Relaxed structures from a DFT study of the aqueous cleavage of the Si-O bond of SiF3-OPO(OH)2 (a cluster model of phosphosilicate glass) by acid hydrolysis with H3O⁺; 3 further explicit waters

They can include metastable forms and fragments. Learned potentials proposed many of the starting structures.

The reactants' complex (3 F, 11 H, 8 O, 1 P and 1 Si atoms, charge +1, singlet), relaxed in B3LYP-D4 in a continuum of water:
24
pbc="F F F"
O -0.646 0.383 2.181
P -1.071 -0.345 0.959
O -0.25 -1.614 0.591
O -2.549 -0.782 1.018
O -0.934 0.636 -0.294
Si -0.536 0.907 -1.815
F -0.058 2.395 -2.02
F -1.817 0.73 -2.729
F 0.544 -0.098 -2.376
O 1.043 2.257 1.841
O 2.32 -1.334 0.374
O -3.543 -1.943 -1.007
O 2.022 1.314 -0.234
H 0.762 -1.526 0.533
H -2.941 -1.268 0.19
H 1.691 2.296 2.568
H 1.535 1.904 0.962
H 2.809 1.746 -0.602
H 2.699 -1.902 -0.318
H 2.819 -1.54 1.182
H -3.055 -2.751 -1.236
H -3.465 -1.373 -1.79
H 2.272 0.377 -0.045
H 0.35 1.531 2.068

The products' complex (3 F, 11 H, 8 O, 1 P and 1 Si atoms, charge +1, singlet), relaxed in B3LYP-D4 in a continuum of water:
24
pbc="F F F"
O -2.305 -0.64 0.69
P -1.218 -0.69 1.82
O -0.554 0.726 1.903
O -2.161 -0.827 3.071
O -0.225 -1.795 1.688
Si -0.874 1.955 -1.662
F -1.096 2.487 -3.138
F 0.592 2.412 -1.254
F -1.893 2.721 -0.727
O 1.753 -1.457 0.139
O 1.912 1.017 0.981
O -1.108 0.387 -1.51
O 0.628 -1.41 -2.243
H 0.397 0.823 1.592
H -1.709 -1.004 3.915
H 1.391 -1.468 -0.803
H 0.957 -1.678 0.76
H 1.963 -0.497 0.368
H 2.609 1.243 1.619
H 1.922 1.719 0.308
H 0.233 -2.26 -2.504
H -0.455 -0.309 -1.848
H 1.201 -1.147 -2.984
H -1.959 -0.308 -0.181

An intermediate (3 F, 11 H, 8 O, 1 P and 1 Si atoms, charge +1, singlet), relaxed in B3LYP-D4 in a continuum of water:
24
pbc="F F F"
O 2.312 -0.582 -0.406
P 1.439 -0.564 0.873
O 2.412 -0.62 2.094
O 0.648 -1.877 1.066
O 0.56 0.667 0.84
Si -0.691 1.555 1.787
F -1.863 2.396 2.632
F -0.829 0.279 2.784
F 0.441 2.652 2.171
O 1.191 0.402 -2.531
O -1.546 1.66 0.359
O -1.281 0.127 -1.666
O -1.406 -2.219 -0.481
H 3.082 0.087 2.145
H -1.381 0.774 -0.876
H 1.437 1.328 -2.699
H -1.34 -3 -1.058
H 1.907 -0.191 -1.253
H -2.394 2.129 0.408
H -0.35 0.24 -2.04
H -0.161 -2.036 0.47
H -1.346 -0.803 -1.279
H 1.396 -0.08 -3.351
H -2.24 -2.324 0.01

An intermediate (3 F, 11 H, 8 O, 1 P and 1 Si atoms, charge +1, singlet), relaxed in B3LYP-D4 in a continuum of water:
24
pbc="F F F"
O -1.627 -1.461 0.466
P -0.517 -1.173 1.418
O 0.781 -2.003 1.257
O -0.886 -1.501 2.91
O -0.068 0.327 1.312
Si -0.773 1.833 1.285
F -1.932 1.446 2.397
F -1.855 2.179 0.139
F -0.21 3.056 2.171
O -1.577 -0.539 -1.87
O 0.59 2.254 0.074
O 2.271 -1.484 -0.806
O 0.762 0.514 -1.847
H 1.365 -1.815 0.446
H -1.792 -1.27 3.183
H -0.642 -0.113 -1.945
H -1.635 -1.258 -2.525
H -1.635 -0.956 -0.913
H 0.642 3.167 -0.259
H 0.698 1.621 -0.715
H 3.168 -1.218 -0.543
H 2.389 -2.251 -1.391
H 1.383 -0.203 -1.549
H 1.1 0.848 -2.694

An intermediate (3 F, 11 H, 8 O, 1 P and 1 Si atoms, charge +1, singlet), relaxed in B3LYP-D4 in a continuum of water:
24
pbc="F F F"
O -0.77 1.743 -1.187
P -1.499 0.669 -0.35
O -1.897 1.299 1.003
O -2.834 0.389 -1.114
O -0.717 -0.62 -0.21
Si 0.877 -1.293 0.267
F 2.372 -1.95 0.591
F 1.468 0.257 0.411
F 0.184 -2.799 0.207
O -0.206 1.157 2.966
O 0.447 -1.219 2.058
O 0.826 0.79 -2.991
O 1.281 -1.36 -1.54
H -1.226 1.305 1.766
H 1.617 1.333 -3.154
H 0.508 1.817 2.972
H 1.133 -0.551 -2.124
H -0.165 1.421 -1.937
H -0.195 -1.871 2.39
H 0.246 -0.325 2.478
H 0.43 0.624 -3.864
H -3.421 -0.291 -0.734
H -0.616 1.195 3.847
H 2.159 -1.721 -1.751
